Relaxed structures: Fm-3m TaN(100) on P63/mmc Mg(10-10)

5 cells of TaN(100) on 3 of Mg(10-10), with [011] along [1-210]; the film is strained by +1.2% and +1.2% in the plane and −0.2% along its normal. The learned potential PET-MAD placed the film on the substrate, for up to three pairs of terminations. DFT then relaxed up to 6 Å on each side of the interface, with the rest of the substrate held and the rest of the film rigid, and the same atoms of each slab alone.

The interface (30 Mg, 30 N and 30 Ta atoms), relaxed in r2SCAN+rVV10:
90
Lattice="3.1418 0 0 0 15.7095 0 0 0 38.4" pbc="T T F"
Mg 3.138 3.925 6.675
Mg 3.138 9.161 6.675
Mg 3.138 14.398 6.675
Mg 1.567 1.307 7.438
Mg 1.567 6.543 7.438
Mg 1.567 11.78 7.438
Mg 1.568 3.927 9.365
Mg 1.568 9.163 9.365
Mg 1.568 14.399 9.365
Mg 3.14 1.31 10.217
Mg 3.14 6.546 10.217
Mg 3.14 11.783 10.217
Mg 0 3.927 12.071
Mg 0 9.164 12.071
Mg 0 14.4 12.071
Mg 1.571 1.309 12.978
Mg 1.571 6.546 12.978
Mg 1.571 11.782 12.978
Mg 1.562 14.346 14.704
Mg 1.571 9.205 14.845
Mg 1.567 3.992 14.906
Mg 3.132 1.369 15.637
Mg 0.002 6.671 15.776
Mg 0.004 11.654 15.975
Mg 3.128 14.51 17.21
Mg 0.001 3.762 17.67
Mg 1.617 9.475 18.144
Mg 1.543 1.002 18.368
Mg 1.579 6.38 18.396
Mg 1.565 12.562 18.63
N 1.6 9.576 20.405
N 1.548 0.476 20.464
N 1.542 3.504 20.47
N 1.602 6.512 20.526
Ta 3.086 2.064 20.738
Ta 3.139 4.936 20.731
Ta 0.062 8.073 20.727
N 1.55 12.822 20.707
Ta 3.137 14.626 20.724
Ta 0.003 11.049 20.755
Ta 1.537 0.133 22.662
Ta 1.52 3.388 22.74
Ta 1.434 6.559 22.736
Ta 1.456 9.72 22.706
Ta 1.437 12.74 22.761
N 3.109 1.769 22.903
N 3.058 4.979 22.944
N 3.019 8.132 22.937
N 3.074 14.283 22.939
N 3.018 11.259 22.973
N 1.585 0.292 24.895
N 1.605 3.418 24.936
N 1.611 6.556 24.931
N 1.593 9.703 24.914
N 1.583 12.864 24.966
Ta 0.035 1.854 25.166
Ta 0.063 4.989 25.187
Ta 0.056 8.13 25.178
Ta 0.04 11.276 25.187
Ta 0.018 14.458 25.183
Ta 1.241 0.119 27.16
Ta 1.241 3.261 27.16
Ta 1.241 6.403 27.16
Ta 1.241 9.545 27.16
Ta 1.241 12.687 27.16
N 2.8 1.691 27.332
N 2.8 4.833 27.332
N 2.8 7.975 27.332
N 2.8 11.117 27.332
N 2.8 14.259 27.332
N 1.346 0.135 29.346
N 1.346 3.276 29.346
N 1.346 6.418 29.346
N 1.346 9.56 29.346
N 1.346 12.702 29.346
Ta 2.916 1.699 29.58
Ta 2.916 4.841 29.58
Ta 2.916 7.983 29.58
Ta 2.916 11.125 29.58
Ta 2.916 14.267 29.58
Ta 1.246 0.091 31.498
Ta 1.246 3.232 31.498
Ta 1.246 6.374 31.498
Ta 1.246 9.516 31.498
Ta 1.246 12.658 31.498
N 2.821 1.666 31.847
N 2.821 4.808 31.847
N 2.821 7.95 31.847
N 2.821 11.092 31.847
N 2.821 14.234 31.847

The strained slab of Fm-3m TaN(100) alone (30 N and 30 Ta atoms), relaxed in r2SCAN+rVV10:
60
Lattice="3.1418 0 0 0 15.7095 0 0 0 25.6" pbc="T T F"
N 1.669 0.403 7.125
N 1.63 3.579 7.125
N 1.666 6.736 7.102
N 1.696 9.858 7.074
N 1.713 12.966 7.093
Ta 0.053 1.998 7.488
Ta 0.087 5.178 7.484
Ta 0.122 8.319 7.473
Ta 0.152 11.405 7.472
Ta 0.169 14.524 7.483
Ta 1.54 0.36 9.408
Ta 1.556 3.461 9.411
Ta 1.55 6.6 9.4
Ta 1.555 9.767 9.397
Ta 1.526 12.933 9.402
N 3.115 1.9 9.627
N 3.121 5.02 9.614
N 3.116 8.178 9.596
N 3.103 11.348 9.595
N 3.096 14.501 9.614
N 1.66 0.394 11.601
N 1.66 3.54 11.604
N 1.66 6.68 11.597
N 1.656 9.822 11.593
N 1.657 12.967 11.597
Ta 0.1 1.968 11.861
Ta 0.104 5.113 11.859
Ta 0.1 8.252 11.855
Ta 0.1 11.397 11.854
Ta 0.102 14.537 11.858
Ta 1.291 0.254 13.831
Ta 1.291 3.396 13.831
Ta 1.291 6.537 13.831
Ta 1.291 9.679 13.831
Ta 1.291 12.821 13.831
N 2.85 1.826 14.003
N 2.85 4.968 14.003
N 2.85 8.11 14.003
N 2.85 11.252 14.003
N 2.85 14.393 14.003
N 1.396 0.269 16.017
N 1.396 3.411 16.017
N 1.396 6.553 16.017
N 1.396 9.695 16.017
N 1.396 12.837 16.017
Ta 2.966 1.834 16.25
Ta 2.966 4.976 16.25
Ta 2.966 8.118 16.25
Ta 2.966 11.259 16.25
Ta 2.966 14.401 16.25
Ta 1.296 0.225 18.168
Ta 1.296 3.367 18.168
Ta 1.296 6.509 18.168
Ta 1.296 9.651 18.168
Ta 1.296 12.793 18.168
N 2.87 1.801 18.518
N 2.87 4.943 18.518
N 2.87 8.085 18.518
N 2.87 11.226 18.518
N 2.87 14.368 18.518
